Relaxed crystal structures

Cr3MnGa2 (P4/mmm), relaxed in r2SCAN:
{"group": "P4/mmm", "cell": {"a": 3.025, "c": 9.165}, "sites": [["Mn", "1a", 0, 0, 0], ["Ga", "2h", 0.5, 0.5, 0.1706], ["Cr", "2g", 0, 0, 0.3416], ["Cr", "1d", 0.5, 0.5, 0.5]]}
